Relaxed point defects in Ba2GeS4 (P21/m)

Each is one defect in a periodic cell, named by the atoms that it adds and removes. Nearby atoms may have rearranged, and its site needn't be the most stable one. Unless it was free, the lattice is the bulk crystal's, which may come from another functional.

One S vacancy (Ba24Ge12S47), relaxed in r2SCAN:
83
Lattice="0 13.6894 0 -9.6553 -6.8447 8.4914 20.3842 27.3788 -0.0953" pbc="T T T"
Ba 1.313 8.564 0.347
Ba 8.075 15.565 0.258
Ba 14.884 22.218 0.289
S 15.928 25.65 0.336
Ba 14.89 29.115 0.312
S 2.305 5.147 0.408
S 2.346 11.985 0.388
Ba 1.298 15.403 0.354
S 9.071 18.929 0.37
Ba 8.126 22.179 0.361
S 9.133 25.605 0.379
S 15.944 32.492 0.365
Ge 11.57 22.256 1.747
Ge 11.528 29.101 1.706
Ge 18.358 35.912 1.677
Ge -2.031 1.69 1.84
Ge 4.77 8.556 1.782
Ge 4.773 15.409 1.765
S -0.804 10.307 2.247
S 6.041 13.68 2.248
S 12.808 20.505 2.241
S 12.79 27.367 2.225
S 12.783 30.838 2.218
S -0.767 3.426 2.329
S -0.747 6.835 2.332
S 6.033 10.29 2.278
S 5.999 17.157 2.311
S 6.015 20.51 2.319
S 12.837 23.988 2.253
S -0.803 13.638 2.385
S 9.689 15.412 2.939
S 16.532 35.924 2.945
S 2.922 8.573 3.009
S 2.935 15.391 3.003
S 9.736 22.288 2.997
S 16.519 29.049 2.997
Ba -3.283 -1.805 3.475
Ba 10.364 18.842 3.478
Ba 10.399 25.669 3.523
Ba -3.14 5.123 3.62
Ba 3.613 11.998 3.583
Ba 3.59 18.859 3.59
Ba 7.103 15.388 4.827
Ba 13.905 22.226 4.795
Ba 7.091 22.262 4.847
Ba 13.852 29.113 4.773
Ba 0.227 8.789 4.877
Ba 0.401 15.376 4.872
S -5.788 5.134 5.442
S 0.998 12.06 5.366
S 0.999 18.73 5.414
S 7.784 18.829 5.381
S 7.789 25.641 5.401
S -5.779 -1.627 5.467
S -2.149 10.559 6.113
S 4.715 13.71 6.135
S 4.697 17.081 6.117
S 4.697 20.564 6.147
S 11.502 20.573 6.074
S 4.689 23.93 6.141
S 11.528 23.942 6.076
S 11.474 27.417 6.084
S 11.482 30.794 6.081
S -2.078 3.309 6.162
S -2.057 6.839 6.167
Ge -0.954 12.486 6.571
Ge 5.951 18.817 6.623
Ge 12.753 25.697 6.593
Ge 12.754 32.521 6.582
Ge -0.817 5.073 6.673
Ge 5.956 25.656 6.657
S 1.56 8.563 7.995
Ba 2.516 11.983 8.034
S 1.604 15.413 8.033
Ba 9.427 18.866 8.023
S 8.404 22.216 8.027
S 8.381 29.04 7.973
S -5.145 1.653 8.054
Ba -4.139 5.119 8.107
S -5.19 8.61 8.052
Ba 2.619 18.811 8.07
Ba 9.432 25.67 8.056
Ba -4.203 11.959 8.162
